Relaxed structures from a DFT study of these cases:
- Mo(CO)6 adsorbed on a full inhibitor layer of 1,3-dimethylimidazol-2-ylidene (bound by IMe + H* → C5H9N2*; 0.7 per nm²) on amorphous SiO2 with 4.1 OH per nm²
- the reaction Mo(CO)6 → Mo(CO)5* + CO at a full inhibitor layer of 1,3-dimethylimidazol-2-ylidene (bound by IMe + H* → C5H9N2*; 0.7 per nm²) on amorphous SiO2 with 4.1 OH per nm²

They can include metastable forms and reference structures, such as a clean host or a free molecule. Learned potentials proposed many of the starting structures, and made any amorphous part.

A slab (C11H20MoN2O66Si29), relaxed in r2SCAN+rVV10 with the first 34 atoms held:
129
Lattice="12.0481 0 0 -0.1842 12.0409 0 0 0 27.5" pbc="T T F"
H 6.495 8.504 6
H 1.397 2.37 6.221
H 5.891 4.253 6.189
H 11.44 11.547 6.235
O 0.269 11.591 6.618
O 0.771 2.226 6.933
O 8.161 3.645 7.092
H 10.633 4.226 7.212
Si 6.606 3.958 7.436
Si 6.571 8.685 7.449
Si 0.771 0.764 7.654
O 7.192 10.182 7.743
H 2.94 4.14 7.884
Si 9.444 3.98 8.027
O 5.941 2.668 8.148
O 7.549 7.546 8.092
O 5.076 8.57 8.086
O 2.237 0.405 8.21
O 6.488 5.182 8.481
O 9.145 0.083 8.704
O 11.695 0.874 8.784
O 9.067 5.368 8.81
O 3.884 10.753 8.875
O 9.703 2.679 8.951
Si 7.654 6.183 8.968
Si 7.948 10.878 9
Si 3.326 0.06 9.347
Si 10.2 1.178 9.301
Si 4.285 9.267 9.312
O 8.806 9.659 9.647
O 2.968 8.441 9.835
O 6.863 11.426 10.101
O 5.329 9.28 10.562
O 2.308 11.819 10.685
Si 3.032 4.299 9.33
O 3.044 5.895 9.456
O 4.467 1.163 9.66
Si 5.371 2.507 9.664
O 4.395 3.742 9.994
O 1.822 3.606 10.161
O 7.318 6.418 10.534
Si 2.858 7.019 10.57
O 6.548 2.593 10.778
O 10.363 1.103 10.901
Si 9.18 9.467 11.222
O 1.41 6.764 11.259
O 11.735 3.292 11.533
O 10.655 10.009 11.532
O 4.129 7.039 11.59
Si 1.298 3.323 11.666
O 9.001 7.95 11.711
Si 7.107 11.502 11.706
O 9.044 3.189 11.75
Si 10.454 2.381 11.904
Si 4.976 8.401 11.915
O 7.995 0.859 12.043
Si 7.618 2.432 11.99
Si 7.666 7.059 11.973
Si 1.987 0.279 12.131
O 8.145 10.342 12.105
O 1.947 1.919 12.222
O 0.309 11.801 12.37
O 6.414 7.978 12.496
O 1.698 4.573 12.661
Si 1.17 6.129 12.738
O 5.855 11.371 12.724
Si 11.38 10.616 12.84
O 4.007 9.27 12.871
O 7.951 6.009 13.154
O 11.715 6.158 13.338
O 2.737 11.621 13.267
O 10.729 1.869 13.399
O 0.191 9.373 13.425
O 7.086 2.79 13.461
O 1.96 7.207 13.686
O 10.314 11.298 13.879
Si 3.378 10.287 13.958
H 3.243 1.97 14.325
Si 1.153 8.47 14.368
Si 5.957 11.348 14.377
Si 10.279 0.771 14.497
H 8.01 10.45 14.51
Si 8.276 6.347 14.736
O 9.702 7.161 14.735
O 6.234 0.804 14.933
O 8.759 1.132 14.895
Si 7.348 2.004 14.9
Si 11.193 6.574 14.852
O 2.3 9.489 14.883
O 7.123 10.325 14.867
O 4.561 10.76 14.939
H 7.088 8.24 15.114
C 3.192 1.906 15.409
O 7.129 7.307 15.364
O 0.172 7.728 15.428
O 8.5 5.036 15.616
H 2.268 1.413 15.708
O 11.282 0.835 15.768
H 4.055 1.36 15.781
H 1.118 3.758 15.762
H 7.872 4.204 15.811
O 11.257 5.288 15.835
N 3.202 3.259 15.955
C 2.114 4.082 16.013
H 10.358 4.937 16.001
O 7.152 3.026 16.075
H 5.349 3.578 16.273
C 4.3 3.931 16.354
H 4.684 7.106 16.419
H 11.062 1.436 16.483
C 2.558 5.296 16.452
N 3.905 5.188 16.64
H 2.014 6.202 16.66
H 5.813 5.914 17.06
C 4.784 6.259 17.094
O 9.95 2.708 17.759
O 6.287 0.204 17.956
H 4.511 6.547 18.108
C 5.707 1.151 18.217
C 9.05 2.275 18.287
O 1.883 1.147 18.548
C 2.875 1.716 18.65
Mo 4.6 2.774 18.856
C 6.302 3.905 19.089
O 7.22 4.562 19.265
C 3.493 4.31 19.588
O 2.865 5.165 20.026
C 4.794 2.107 20.669
O 4.909 1.718 21.745
